Relaxed structures from a DFT study of these cases:
- a 2-atom Cu cluster on monolayer h-BN
- a single Cu adatom on monolayer h-BN
- a 3-atom Cu cluster on monolayer h-BN
- a 4-atom Cu cluster on monolayer h-BN
- a 5-atom Cu cluster on monolayer h-BN
- a 6-atom Cu cluster on monolayer h-BN

They can include metastable forms and reference structures, such as a clean host or a free molecule. Learned potentials proposed many of the starting structures, and made any amorphous part.

A slab (B25CuN25, net moment 1 μB), relaxed in r2SCAN+rVV10:
51
Lattice="12.4975 0 0 6.2488 10.8232 0 0 0 18.5" pbc="T T F"
B 0.001 0.001 1.995
B 2.5 0 1.994
B 4.999 0 1.994
B 7.497 0.004 1.998
B 9.999 0.004 1.999
N 1.25 0.722 1.993
N 3.749 0.722 1.993
N 6.248 0.722 1.993
N 8.748 0.722 1.998
N 11.248 0.722 1.994
B 1.25 2.164 1.995
B 3.75 2.164 1.994
B 6.249 2.165 1.996
B 8.748 2.166 1.998
B 11.247 2.165 1.996
N 2.5 2.886 1.994
N 5 2.885 1.993
N 7.498 2.886 1.996
N 9.998 2.886 1.996
N 12.497 2.885 1.994
B 2.499 4.326 2.001
B 5.002 4.327 1.998
B 7.5 4.329 1.998
B 9.997 4.329 1.998
B 12.494 4.326 1.999
N 3.751 5.047 2
N 13.746 5.048 2
N 6.25 5.05 1.998
N 8.748 5.051 1.996
N 11.247 5.05 1.998
B 3.765 6.485 2.033
B 6.253 6.492 1.999
B 8.748 6.493 1.996
B 11.244 6.493 1.998
B 13.732 6.485 2.033
N 5.003 7.216 2
N 7.499 7.215 1.994
N 9.997 7.215 1.994
N 12.494 7.216 2
B 5.002 8.66 2.002
B 7.499 8.659 1.995
B 9.997 8.659 1.994
B 12.495 8.66 2.001
B 14.997 8.677 2.033
N 6.249 9.38 1.994
N 8.748 9.38 1.993
N 11.247 9.38 1.994
N 13.745 9.383 2
N 16.249 9.383 2.001
N 14.997 7.215 2.061
Cu 14.998 7.216 4.151

A slab (B25CuN25, net moment 1 μB), relaxed in r2SCAN+rVV10:
51
Lattice="12.4975 0 0 6.2488 10.8232 0 0 0 18.5" pbc="T T F"
B 0.001 0 1.999
B 2.499 0 1.996
B 4.996 0.002 1.995
B 7.499 0.018 2.026
B 10.001 0.002 2
N 1.25 0.722 1.997
N 3.749 0.722 1.992
N 6.247 0.725 1.991
N 8.75 0.725 1.994
N 11.248 0.722 1.998
B 1.25 2.165 1.999
B 3.749 2.165 1.995
B 6.248 2.169 1.994
B 8.749 2.169 1.996
B 11.248 2.165 1.998
N 2.499 2.886 1.997
N 4.998 2.887 1.993
N 7.499 2.887 1.996
N 9.999 2.887 1.996
N 12.498 2.886 1.998
B 2.5 4.329 1.998
B 4.999 4.329 1.998
B 7.498 4.33 2
B 9.998 4.329 1.998
B 12.497 4.329 1.998
N 3.75 5.05 1.996
N 11.247 5.05 1.996
N 6.249 5.051 1.998
N 8.748 5.051 1.998
N 13.747 5.05 1.997
B 3.752 6.491 1.999
B 6.25 6.493 2.001
B 8.748 6.493 2
B 11.245 6.491 1.997
B 13.747 6.491 2
N 5 7.215 2
N 7.498 7.215 1.999
N 9.997 7.215 1.997
N 12.496 7.212 1.995
N 14.999 7.212 1.997
B 12.482 8.649 2.027
B 15.013 8.649 2.028
B 5.003 8.657 2
B 7.498 8.658 1.998
B 9.994 8.657 1.995
N 6.25 9.38 1.997
N 8.747 9.38 1.993
N 11.244 9.38 1.992
N 16.25 9.38 1.998
N 13.747 9.38 2.061
Cu 13.73 9.388 4.157

A slab (B25CuN25, net moment 1 μB), relaxed in PBEsol:
51
Lattice="12.5185 0 0 6.2592 10.8413 0 0 0 18.5311" pbc="T T F"
B 0.001 0.001 1.996
B 2.504 0 1.994
B 5.007 0 1.996
B 7.509 0.004 2.003
B 10.016 0.005 2.003
N 1.253 0.723 1.993
N 3.756 0.723 1.993
N 6.258 0.724 1.995
N 8.762 0.724 2
N 11.268 0.723 1.995
B 1.252 2.168 1.996
B 3.756 2.168 1.996
B 6.26 2.168 1.995
B 8.763 2.169 1.997
B 11.267 2.168 1.995
N 2.504 2.89 1.997
N 5.008 2.89 1.995
N 7.511 2.891 1.995
N 10.015 2.89 1.995
N 12.518 2.89 1.995
B 2.503 4.333 2.01
B 5.01 4.334 2.003
B 7.513 4.336 1.997
B 10.014 4.335 1.997
B 12.515 4.333 2.003
N 3.757 5.055 2.011
N 6.261 5.058 2
N 8.764 5.059 1.995
N 11.266 5.059 2
N 13.768 5.055 2.011
B 3.772 6.495 2.047
B 6.263 6.503 2.003
B 8.762 6.505 1.995
B 11.262 6.504 2.003
B 13.754 6.496 2.047
N 5.012 7.228 2.01
N 7.512 7.227 1.995
N 10.013 7.228 1.995
N 12.514 7.229 2.01
B 5.011 8.675 2.01
B 7.512 8.673 1.996
B 10.013 8.673 1.996
B 12.515 8.675 2.01
B 15.023 8.692 2.047
N 6.26 9.397 1.997
N 8.762 9.396 1.993
N 11.265 9.396 1.997
N 13.768 9.399 2.011
N 16.278 9.4 2.011
N 15.022 7.228 2.05
Cu 15.023 7.228 4.128

A slab (B25CuN25, net moment 1 μB), relaxed in rev-vdW-DF2:
51
Lattice="12.5465 0 0 6.2732 10.8656 0 0 0 18.5725" pbc="T T F"
B 0 0 2
B 2.508 0 1.999
B 5.018 0.002 2
B 7.528 0.004 2.005
B 10.039 0.003 2.005
N 1.254 0.724 1.998
N 3.763 0.724 1.998
N 6.273 0.725 1.998
N 8.783 0.725 2.004
N 11.292 0.726 1.998
B 1.254 2.172 2
B 3.764 2.172 2
B 6.274 2.174 1.999
B 8.783 2.174 2.003
B 11.291 2.174 1.999
N 2.509 2.897 2.001
N 5.019 2.896 1.998
N 7.528 2.897 2.001
N 10.037 2.898 2.001
N 12.546 2.897 1.998
B 2.51 4.343 2.013
B 5.022 4.343 2.005
B 7.527 4.346 2.003
B 10.036 4.347 2.003
B 12.544 4.344 2.005
N 3.766 5.068 2.012
N 6.273 5.072 2.005
N 8.781 5.07 2.001
N 11.291 5.07 2.005
N 13.801 5.067 2.012
B 3.778 6.511 2.05
B 6.277 6.519 2.005
B 8.783 6.519 1.999
B 11.288 6.518 2.005
B 13.786 6.51 2.05
N 5.021 7.244 2.012
N 7.53 7.244 1.998
N 10.037 7.244 1.998
N 12.544 7.244 2.012
B 5.021 8.694 2.013
B 7.529 8.693 2
B 10.037 8.692 2
B 12.544 8.694 2.013
B 15.055 8.709 2.05
N 6.274 9.416 2.001
N 8.784 9.417 1.998
N 11.292 9.418 2.001
N 13.799 9.419 2.012
N 16.311 9.419 2.012
N 15.055 7.243 2.094
Cu 15.056 7.243 4.27

A slab (B25Cu2N25), relaxed in r2SCAN+rVV10:
52
Lattice="12.4975 0 0 6.2488 10.8232 0 0 0 18.5" pbc="T T F"
B -0.001 0.001 1.995
B 2.499 0.005 1.998
B 5 0.005 1.998
B 7.499 0.001 1.995
B 9.998 0 1.995
N 1.249 0.722 1.992
N 3.749 0.723 1.996
N 6.25 0.722 1.992
N 8.748 0.722 1.993
N 11.247 0.721 1.993
B 1.25 2.165 1.994
B 3.749 2.166 1.996
B 6.249 2.165 1.994
B 8.748 2.164 1.995
B 11.248 2.164 1.994
N 2.499 2.886 1.994
N 4.999 2.886 1.994
N 7.498 2.885 1.992
N 9.998 2.885 1.994
N 12.498 2.885 1.992
B 2.5 4.328 1.996
B 4.998 4.329 1.996
B 7.495 4.326 1.998
B 9.998 4.325 2.002
B 12.501 4.326 1.998
N 6.248 5.05 1.996
N 8.747 5.047 2.001
N 11.249 5.047 2
N 3.749 5.051 1.994
N 13.748 5.05 1.996
B 3.749 6.493 1.994
B 6.244 6.492 1.998
B 8.73 6.483 2.038
B 11.266 6.484 2.038
B 13.752 6.492 1.998
N 4.998 7.215 1.992
N 7.494 7.216 2.001
N 12.502 7.216 2.001
N 14.998 7.215 1.992
B 4.998 8.658 1.995
B 7.495 8.661 2.003
B 9.998 8.68 2.038
B 12.501 8.66 2.003
B 14.998 8.658 1.995
N 6.248 9.381 1.994
N 8.745 9.383 2.001
N 11.251 9.384 2.001
N 13.748 9.38 1.994
N 16.247 9.38 1.993
N 9.998 7.216 2.073
Cu 9.995 7.213 4.095
Cu 9.992 7.209 6.286

A slab (B25Cu2N25), relaxed in r2SCAN+rVV10:
52
Lattice="12.4975 0 0 6.2488 10.8232 0 0 0 18.5" pbc="T T F"
B 0 0 1.994
B 2.499 0.001 1.992
B 4.998 0.005 1.997
B 7.5 0.005 2.002
B 9.998 0.001 1.998
N 1.249 0.721 1.991
N 3.749 0.723 1.991
N 6.249 0.723 1.998
N 8.749 0.722 1.996
N 11.248 0.721 1.993
B 1.25 2.164 1.993
B 3.75 2.165 1.994
B 6.249 2.166 1.997
B 8.748 2.165 1.994
B 11.247 2.164 1.992
N 2.5 2.885 1.992
N 4.999 2.886 1.996
N 7.498 2.886 1.994
N 9.997 2.885 1.988
N 12.498 2.885 1.989
B 2.503 4.326 2
B 5 4.329 1.999
B 7.498 4.329 1.995
B 9.995 4.326 1.992
B 12.497 4.325 1.997
N 11.246 5.046 1.99
N 13.749 5.047 2.001
N 3.75 5.05 2.001
N 6.249 5.051 1.995
N 8.748 5.05 1.992
B 3.754 6.492 2.005
B 6.249 6.493 1.995
B 8.744 6.493 1.993
B 11.23 6.483 2.035
B 13.766 6.483 2.038
N 5 7.215 1.998
N 7.497 7.215 1.99
N 9.993 7.217 1.992
N 15.001 7.216 2.011
B 5 8.659 1.999
B 7.498 8.658 1.993
B 9.994 8.66 1.997
B 12.498 8.68 2.037
B 15 8.66 2.011
N 6.249 9.38 1.994
N 8.747 9.381 1.99
N 11.245 9.383 1.998
N 13.75 9.383 2.009
N 16.247 9.38 2.001
N 12.499 7.216 2.071
Cu 12.338 7.153 4.084
Cu 12.012 7.038 6.25

A slab (B25Cu2N25), relaxed in PBEsol:
52
Lattice="12.5185 0 0 6.2592 10.8413 0 0 0 18.5311" pbc="T T F"
B 0 0.001 1.993
B 2.502 0.005 2.003
B 5.009 0.005 2.003
B 7.512 0.001 1.993
B 10.015 0 1.99
N 1.251 0.724 1.992
N 3.756 0.724 2
N 6.26 0.724 1.992
N 8.763 0.723 1.99
N 11.267 0.723 1.99
B 1.252 2.168 1.993
B 3.756 2.169 1.996
B 6.259 2.168 1.993
B 8.762 2.167 1.993
B 11.267 2.167 1.993
N 2.504 2.891 1.993
N 5.007 2.891 1.993
N 7.511 2.89 1.992
N 10.015 2.89 1.994
N 12.519 2.89 1.992
B 2.505 4.336 1.996
B 5.007 4.336 1.996
B 7.508 4.333 2.003
B 10.015 4.332 2.01
B 12.522 4.333 2.003
N 3.756 5.059 1.993
N 6.258 5.059 2
N 8.761 5.054 2.013
N 11.269 5.054 2.013
N 13.771 5.059 2
B 3.756 6.504 1.993
B 6.254 6.503 2.003
B 13.775 6.504 2.003
N 5.006 7.228 1.992
N 7.506 7.229 2.013
N 12.524 7.229 2.013
N 15.024 7.228 1.992
B 5.006 8.673 1.993
B 7.507 8.675 2.011
B 12.522 8.675 2.011
B 15.023 8.673 1.993
N 6.258 9.396 1.994
N 8.759 9.4 2.013
N 11.27 9.4 2.013
N 13.771 9.396 1.994
N 16.274 9.396 1.99
B 8.744 6.494 2.056
B 11.286 6.494 2.056
N 10.015 7.228 2.075
B 10.015 8.695 2.056
Cu 10.013 7.226 4.065
Cu 10.011 7.223 6.26

A slab (B25Cu2N25), relaxed in rev-vdW-DF2:
52
Lattice="12.5465 0 0 6.2732 10.8656 0 0 0 18.5725" pbc="T T F"
B 0 0.001 2
B 2.508 0.004 2.005
B 5.02 0.004 2.005
B 7.528 0.001 2
B 10.037 0 2
N 1.254 0.725 1.998
N 3.764 0.725 2.004
N 6.274 0.725 1.999
N 8.783 0.724 1.998
N 11.292 0.724 1.998
B 1.255 2.173 2.001
B 3.764 2.174 2.004
B 6.273 2.173 2.001
B 8.782 2.172 2
B 11.292 2.172 2
N 2.509 2.897 2.002
N 5.019 2.897 2.002
N 7.527 2.896 1.998
N 10.037 2.897 2
N 12.547 2.897 1.998
B 2.51 4.346 2.004
B 5.018 4.346 2.004
B 7.525 4.343 2.005
B 10.037 4.343 2.01
B 12.55 4.343 2.005
N 3.764 5.07 2.002
N 6.273 5.07 2.004
N 8.781 5.067 2.01
N 11.293 5.067 2.01
N 13.802 5.07 2.004
B 3.764 6.519 2.001
B 6.269 6.518 2.005
B 13.806 6.518 2.005
N 5.018 7.244 1.998
N 7.524 7.244 2.01
N 12.551 7.244 2.01
N 15.057 7.244 1.999
B 5.018 8.692 2
B 7.525 8.694 2.01
B 12.55 8.694 2.01
B 15.057 8.692 2
N 6.273 9.417 2
N 8.78 9.42 2.01
N 11.294 9.42 2.01
N 13.802 9.417 2
N 16.31 9.417 1.998
B 8.765 6.509 2.053
B 11.309 6.509 2.053
N 10.037 7.244 2.096
B 10.037 8.713 2.053
Cu 10.036 7.242 4.141
Cu 10.033 7.239 6.364

A slab (B25Cu3N25, net moment 1 μB), relaxed in r2SCAN+rVV10:
53
Lattice="12.4975 0 0 6.2488 10.8232 0 0 0 18.5" pbc="T T F"
N 11.244 0.714 1.858
N 12.502 2.893 1.858
B 12.501 4.335 1.923
N 13.749 5.053 1.939
N 16.246 9.378 1.938
B 16.243 10.818 1.923
N 6.248 0.721 2.034
N 8.746 0.72 1.973
B 3.751 2.166 2.026
B 6.247 2.163 2.045
B 8.735 2.156 2.039
B 11.262 2.156 1.954
B 13.75 2.183 1.97
N 2.504 2.89 1.973
N 4.999 2.886 2.034
B 2.502 4.334 1.963
B 4.999 4.33 2.021
B 9.999 4.345 2.04
N 3.751 5.051 1.984
N 6.25 5.05 2.037
N 11.249 5.053 1.974
B 3.749 6.494 1.978
B 6.249 6.494 2.021
B 8.748 6.497 2.045
B 11.249 6.497 2.002
B 13.748 6.496 1.966
N 4.999 7.214 1.984
N 7.498 7.216 2.034
N 9.999 7.216 2.035
N 12.498 7.216 1.984
N 14.997 7.215 1.967
B 4.996 8.654 1.963
B 7.498 8.657 2.027
B 10 8.658 2.047
B 12.498 8.658 2.006
B 14.996 8.657 1.965
N 6.248 9.374 1.974
N 11.248 9.38 2.038
N 13.746 9.38 1.984
B 11.249 10.822 2.047
B 13.745 10.821 2.001
B 18.732 10.811 1.971
N 1.246 0.724 2.059
N 3.75 0.722 2.053
N 7.497 2.886 2.052
N 9.999 2.885 2.061
B 7.498 4.33 2.055
N 8.749 5.053 2.051
N 8.748 9.38 2.053
B 8.759 10.817 2.069
Cu 0.738 1.02 4.098
Cu 10.547 2.565 4.099
Cu 11.891 1.792 5.724

A slab (B25Cu3N25, net moment 1 μB), relaxed in r2SCAN+rVV10:
53
Lattice="12.4975 0 0 6.2488 10.8232 0 0 0 18.5" pbc="T T F"
B 2.498 0.005 2.011
B 5 0.005 1.994
B 7.499 0.001 1.986
B 9.998 0 1.992
B 12.497 0.001 2.005
N 1.249 0.723 2.007
N 3.749 0.722 2.004
N 6.249 0.722 1.987
N 8.748 0.721 1.986
N 11.248 0.721 1.997
B 1.25 2.165 2.006
B 3.749 2.166 2.001
B 6.248 2.165 1.989
B 8.748 2.164 1.989
B 11.248 2.164 2
N 2.5 2.886 2.002
N 4.999 2.886 1.993
N 7.498 2.885 1.983
N 9.998 2.886 1.992
N 12.498 2.886 2.005
B 2.501 4.329 1.998
B 4.999 4.329 1.994
B 7.495 4.325 1.984
B 9.997 4.325 1.992
B 12.501 4.326 2
N 8.746 5.046 1.975
N 11.249 5.048 1.996
N 3.749 5.051 1.993
N 6.248 5.05 1.991
N 13.748 5.051 1.997
B 3.75 6.493 1.99
B 6.244 6.492 1.996
B 8.728 6.48 2.043
B 11.268 6.483 2.038
B 13.753 6.493 1.993
N 4.998 7.215 1.992
N 7.494 7.216 2.001
N 12.501 7.216 1.997
N 14.998 7.215 1.985
B 4.998 8.658 1.996
B 7.495 8.661 2.013
B 12.501 8.662 1.991
B 14.998 8.659 1.986
N 6.248 9.38 2.006
N 8.746 9.383 2.015
N 11.251 9.384 1.988
N 13.748 9.38 1.981
N 16.247 9.38 1.989
N 9.998 7.215 2.101
B 10 8.682 2.053
Cu 9.956 7.204 4.099
Cu 9.343 6.121 5.997
Cu 10.505 8.147 6.084

A slab (B25Cu3N25, net moment 1 μB), relaxed in r2SCAN+rVV10:
53
Lattice="12.4975 0 0 6.2488 10.8232 0 0 0 18.5" pbc="T T F"
B 0 0.001 1.993
B 2.499 0 1.989
B 9.999 0.001 1.992
N 1.249 0.722 1.991
N 3.749 0.72 1.988
N 6.249 0.72 1.993
N 8.749 0.721 1.992
N 11.248 0.722 1.994
B 1.249 2.164 1.998
B 3.746 2.16 1.994
B 6.248 2.16 2.002
B 8.752 2.161 2
B 11.248 2.164 2
N 2.499 2.885 1.998
N 4.997 2.881 1.995
N 7.5 2.882 2.003
N 9.998 2.887 2.002
N 12.497 2.886 1.998
B 4.98 4.316 2.047
B 7.518 4.317 2.048
B 10.003 4.328 2.005
B 12.498 4.328 1.998
B 14.992 4.327 2.002
N 3.746 5.051 2.008
N 8.751 5.052 2.011
N 11.249 5.051 1.997
N 13.746 5.051 1.996
B 6.249 6.519 2.047
B 8.751 6.498 2
B 11.248 6.494 1.996
B 13.747 6.494 1.996
B 16.244 6.497 2
N 4.996 7.22 1.988
N 7.502 7.22 1.984
N 9.999 7.216 1.992
N 12.498 7.215 1.994
N 14.997 7.215 1.992
B 7.5 8.664 1.986
B 9.999 8.66 1.99
B 12.498 8.658 1.994
B 14.997 8.659 1.992
B 17.495 8.664 1.988
N 6.249 9.381 1.986
N 8.749 9.381 1.983
N 11.248 9.38 1.99
N 13.747 9.38 1.992
N 16.246 9.382 1.986
B 11.247 10.822 1.992
B 13.748 10.822 1.994
N 6.249 5.051 2.104
Cu 6.214 5.112 4.102
Cu 6.332 6.443 5.942
Cu 6.014 4.141 6.134

A slab (B25Cu3N25, net moment 1 μB), relaxed in PBEsol:
53
Lattice="12.5185 0 0 6.2592 10.8413 0 0 0 18.5311" pbc="T T F"
B 0 0.001 1.989
B 2.503 0 1.982
B 5.007 -0.001 1.985
B 7.512 -0.001 1.987
B 10.015 0 1.986
N 1.252 0.723 1.986
N 3.755 0.721 1.983
N 6.259 0.722 1.99
N 8.763 0.722 1.987
N 11.267 0.723 1.988
B 1.251 2.167 1.993
B 3.752 2.164 1.997
B 6.259 2.163 2.011
B 8.767 2.164 2.002
B 11.268 2.168 1.995
N 2.503 2.89 1.999
N 5.005 2.885 2.012
N 7.513 2.886 2.018
N 10.015 2.891 2.002
N 12.518 2.891 1.993
B 10.02 4.335 2.009
B 12.519 4.336 1.993
B 15.017 4.335 2.008
N 3.751 5.06 2.029
N 8.767 5.06 2.029
N 11.268 5.059 1.994
N 13.769 5.059 1.993
B 8.766 6.508 2.013
B 11.268 6.505 1.991
B 13.769 6.505 1.991
B 16.271 6.508 2.015
N 5.003 7.233 2.011
N 7.517 7.233 2.006
N 10.016 7.228 1.99
N 12.519 7.228 1.986
N 15.021 7.228 1.992
B 7.513 8.678 1.993
B 10.015 8.674 1.984
B 12.518 8.673 1.984
B 15.022 8.674 1.986
B 17.524 8.678 1.996
N 6.259 9.397 1.991
N 8.764 9.397 1.98
N 11.267 9.396 1.982
N 13.77 9.396 1.983
N 16.273 9.397 1.983
B 4.987 4.323 2.081
B 7.531 4.324 2.078
N 6.259 5.059 2.129
B 6.26 6.53 2.086
Cu 6.226 5.122 4.099
Cu 6.355 6.415 5.967
Cu 6.04 4.105 6.118

A slab (B25Cu3N25, net moment 1 μB), relaxed in rev-vdW-DF2:
53
Lattice="12.5465 0 0 6.2732 10.8656 0 0 0 18.5725" pbc="T T F"
B 0 0.001 2.001
B 2.509 0 1.996
B 5.018 -0.001 1.997
B 7.528 -0.001 1.999
B 10.038 0 1.999
N 1.255 0.724 2
N 3.764 0.723 1.994
N 6.273 0.724 1.997
N 8.783 0.724 1.998
N 11.292 0.724 2.002
B 1.254 2.172 2.006
B 3.76 2.169 2.002
B 6.273 2.169 2.008
B 8.786 2.169 2.006
B 11.293 2.172 2.008
N 2.509 2.897 2.006
N 5.017 2.893 2.004
N 7.529 2.894 2.011
N 10.038 2.897 2.01
N 12.546 2.897 2.006
B 10.042 4.344 2.012
B 12.546 4.346 2.005
B 15.051 4.345 2.009
N 3.76 5.071 2.018
N 8.786 5.071 2.02
N 11.293 5.071 2.003
N 13.8 5.071 2.002
B 8.786 6.522 2.008
B 11.293 6.519 2.002
B 13.8 6.519 2.002
B 16.307 6.522 2.009
N 5.015 7.248 2
N 7.532 7.248 1.996
N 10.038 7.244 1.997
N 12.546 7.244 2
N 15.055 7.244 1.998
B 7.529 8.697 1.994
B 10.037 8.694 1.996
B 12.546 8.693 1.999
B 15.055 8.694 1.997
B 17.564 8.697 1.997
N 6.273 9.418 1.996
N 8.783 9.418 1.99
N 11.292 9.417 1.996
N 13.801 9.417 1.997
N 16.31 9.418 1.993
B 5 4.333 2.061
B 7.547 4.334 2.06
N 6.273 5.071 2.123
B 6.274 6.544 2.062
Cu 6.241 5.139 4.136
Cu 6.367 6.488 6
Cu 6.042 4.123 6.183

A slab (B25Cu4N25), relaxed in r2SCAN+rVV10:
54
Lattice="12.4975 0 0 6.2488 10.8232 0 0 0 18.5" pbc="T T F"
B 4.999 -0.001 1.985
B 7.494 0 1.978
N 1.256 0.723 1.966
N 3.75 0.722 1.979
N 6.247 0.722 1.978
N 8.742 0.723 1.971
B 1.253 2.166 1.986
B 3.75 2.165 1.985
B 6.248 2.165 1.985
B 8.744 2.165 1.995
N 2.5 2.887 1.987
N 4.999 2.886 1.988
N 7.498 2.887 1.989
N 9.996 2.888 2.014
N 12.499 2.889 1.993
B 2.5 4.33 1.993
B 4.999 4.329 1.995
B 7.498 4.33 1.999
B 9.997 4.333 2.008
B 12.499 4.333 1.998
N 3.749 5.051 1.995
N 6.249 5.051 1.998
N 8.748 5.051 2.001
N 11.248 5.051 2.006
N 13.747 5.051 1.992
B 3.749 6.493 1.996
B 6.249 6.493 2.001
B 8.749 6.494 2.003
B 11.248 6.495 2.005
B 13.747 6.494 1.996
N 4.999 7.215 1.997
N 7.499 7.215 2.001
N 9.999 7.215 2.004
N 12.498 7.216 2
N 14.996 7.214 1.991
B 4.998 8.655 2.005
B 7.502 8.656 2.004
B 9.999 8.658 1.999
B 12.497 8.658 1.998
B 14.995 8.655 1.992
N 6.25 9.377 2.012
N 8.749 9.38 1.994
N 11.248 9.38 1.993
N 13.747 9.38 1.994
N 16.245 9.375 1.991
B 8.753 10.822 1.978
N 11.248 0.721 2.121
B 11.249 2.185 2.05
B 6.27 10.814 2.051
B 16.226 10.812 2.063
Cu 11.227 0.637 4.147
Cu 9.255 0.001 5.284
Cu 0.683 1.126 5.381
Cu 11.204 0.521 6.382

A slab (B25Cu4N25), relaxed in r2SCAN+rVV10:
54
Lattice="12.4975 0 0 6.2488 10.8232 0 0 0 18.5" pbc="T T F"
B 5.002 0.003 1.999
B 7.499 0 2
B 9.997 0 2.001
B 12.495 0.003 2.004
N 1.246 0.726 1.986
N 3.754 0.726 1.975
N 6.25 0.722 1.992
N 8.748 0.722 1.999
N 11.247 0.722 1.996
B 3.751 2.168 1.981
B 6.249 2.166 1.988
B 8.748 2.165 1.996
B 11.248 2.165 1.994
B 13.745 2.168 1.988
N 2.5 2.887 1.994
N 5 2.887 1.98
N 7.499 2.886 1.989
N 9.998 2.886 1.994
N 12.497 2.887 1.988
B 2.499 4.33 1.998
B 4.999 4.329 1.986
B 7.498 4.329 1.986
B 9.999 4.329 1.991
B 12.498 4.329 1.993
N 6.248 5.05 1.98
N 3.749 5.051 1.994
N 8.748 5.051 1.986
N 11.248 5.05 1.989
N 13.747 5.051 1.998
B 3.748 6.493 2
B 6.246 6.491 1.982
B 8.748 6.491 1.984
B 11.251 6.491 1.992
B 13.748 6.493 2.003
N 4.998 7.215 1.996
N 7.497 7.211 1.97
N 10 7.212 1.983
N 12.498 7.215 2.002
N 14.997 7.215 2.004
B 10.016 8.647 2.05
B 12.502 8.657 2.008
B 14.997 8.658 2.004
B 17.492 8.657 2.006
N 6.245 9.38 2.016
N 11.251 9.38 2.016
N 13.748 9.38 2.002
N 16.246 9.38 2.002
B 2.5 0.023 2.064
B 7.48 8.646 2.05
N 8.748 9.38 2.121
Cu 8.714 9.434 4.148
Cu 2.703 0.677 5.274
Cu 8.417 7.452 5.398
Cu 8.671 9.511 6.385

A slab (B25Cu4N25), relaxed in r2SCAN+rVV10:
54
Lattice="12.4975 0 0 6.2488 10.8232 0 0 0 18.5" pbc="T T F"
N 1.254 0.713 1.831
N 12.493 2.894 1.831
B 13.726 2.152 1.933
B 12.495 4.335 1.912
N 11.247 5.053 1.933
N 8.75 9.376 1.932
B 8.75 10.816 1.911
N 3.75 0.718 1.974
N 6.248 0.722 2.042
B 6.251 2.164 2.049
B 8.748 2.167 2.03
B 11.245 2.182 1.959
N 7.498 2.886 2.037
N 9.995 2.889 1.969
B 7.499 4.329 2.022
B 9.996 4.333 1.959
N 6.248 5.05 2.038
N 8.747 5.051 1.984
N 13.746 5.055 1.974
B 3.751 6.497 2.049
B 6.25 6.493 2.022
B 8.749 6.493 1.978
B 11.249 6.496 1.965
B 13.747 6.5 2.005
N 5 7.216 2.037
N 7.499 7.213 1.984
N 9.999 7.214 1.967
N 12.499 7.218 1.987
N 14.999 7.217 2.042
B 5.001 8.657 2.03
B 7.501 8.654 1.959
B 10 8.656 1.965
B 12.498 8.659 2.011
N 6.251 9.374 1.969
N 11.249 9.38 1.987
N 13.748 9.382 2.047
B 6.262 10.812 1.959
B 11.25 10.82 2.005
B 7.497 0 2.056
N 8.748 0.723 2.062
N 11.252 0.724 2.053
B 3.763 2.153 2.053
N 2.491 2.882 2.079
N 4.999 2.885 2.053
B 5 4.33 2.058
B 14.995 4.349 2.053
N 3.75 5.053 2.053
B 14.996 8.659 2.056
N 16.248 9.38 2.062
B 16.237 10.818 2.071
Cu 11.875 1.083 4.097
Cu 2.19 2.708 4.079
Cu 13.264 1.885 5.667
Cu 2.757 3.034 6.244

A slab (B25Cu4N25), relaxed in r2SCAN+rVV10:
54
Lattice="12.4975 0 0 6.2488 10.8232 0 0 0 18.5" pbc="T T F"
B 2.5 0.004 2.002
B 4.999 0.001 1.997
B 7.498 0.001 1.994
B 9.997 0.001 1.989
B 12.496 0.003 1.994
N 1.249 0.723 2
N 3.749 0.722 2
N 6.248 0.722 2
N 8.748 0.722 1.991
N 11.248 0.722 1.986
B 1.25 2.166 2.003
B 3.748 2.164 2.008
B 6.248 2.164 2.008
B 8.748 2.164 1.996
B 11.249 2.164 1.99
N 2.5 2.887 2.008
N 4.998 2.885 2.012
N 7.498 2.886 2.005
N 9.999 2.884 1.988
N 12.498 2.886 1.995
B 2.499 4.329 2.004
B 4.996 4.326 2.017
B 7.499 4.326 2.019
B 10.001 4.325 1.993
B 12.499 4.329 1.993
N 6.247 5.048 2.028
N 8.751 5.045 2.007
N 3.749 5.051 2.006
N 11.249 5.05 1.986
N 13.748 5.051 1.992
B 11.254 6.493 1.967
B 13.748 6.494 1.982
B 16.242 6.493 1.987
N 4.993 7.216 1.976
N 10.006 7.217 1.956
N 12.499 7.216 1.969
N 14.996 7.216 1.981
B 7.498 8.679 2.045
B 10.002 8.66 1.983
B 12.499 8.659 1.979
B 14.996 8.659 1.983
B 17.493 8.659 1.989
N 6.247 9.382 1.994
N 8.75 9.382 2
N 11.248 9.381 1.981
N 13.747 9.381 1.984
N 16.246 9.381 1.984
B 6.228 6.485 2.063
B 8.769 6.483 2.065
N 7.498 7.215 2.119
Cu 7.518 7.152 4.141
Cu 9.704 6.86 5.033
Cu 5.679 7.343 5.58
Cu 7.842 7.065 6.356

A slab (B25Cu4N25), relaxed in r2SCAN+rVV10:
54
Lattice="12.4975 0 0 6.2488 10.8232 0 0 0 18.5" pbc="T T F"
B 2.501 0.004 1.989
B 4.999 0.001 1.98
B 7.498 0.001 1.981
B 9.996 0.005 1.997
B 12.498 0.005 2.002
N 1.25 0.722 1.99
N 3.75 0.722 1.98
N 6.249 0.722 1.979
N 8.748 0.723 1.984
N 11.248 0.722 1.999
B 1.249 2.165 1.99
B 3.748 2.165 1.984
B 6.249 2.164 1.984
B 8.749 2.165 1.987
B 11.249 2.166 1.995
N 2.498 2.884 1.984
N 4.998 2.885 1.983
N 7.499 2.885 1.984
N 9.999 2.885 1.991
N 12.498 2.886 1.991
B 4.997 4.324 2.008
B 7.5 4.325 2.004
B 10.002 4.326 1.993
B 12.498 4.328 1.991
B 14.993 4.326 1.994
N 3.746 5.045 2.004
N 6.249 5.045 2.022
N 8.751 5.048 1.999
N 11.249 5.05 1.985
N 13.746 5.05 1.989
B 8.767 6.487 2.008
B 11.253 6.492 1.979
B 13.743 6.493 1.977
N 10.004 7.216 1.981
N 12.497 7.216 1.97
N 14.989 7.218 1.973
B 7.504 8.671 2.026
B 10.002 8.66 1.985
B 12.497 8.659 1.975
B 14.991 8.659 1.988
N 6.249 9.382 2.014
N 8.751 9.383 1.989
N 11.248 9.381 1.977
N 13.746 9.381 1.976
N 16.243 9.383 2.003
B 6.258 6.479 2.142
B 16.222 6.484 2.058
N 4.99 7.216 2.126
N 7.514 7.218 2.052
B 17.492 8.679 2.057
Cu 4.923 7.09 4.151
Cu 7.359 7.102 4.271
Cu 16.163 6.941 6.06
Cu 6.028 6.961 6.117
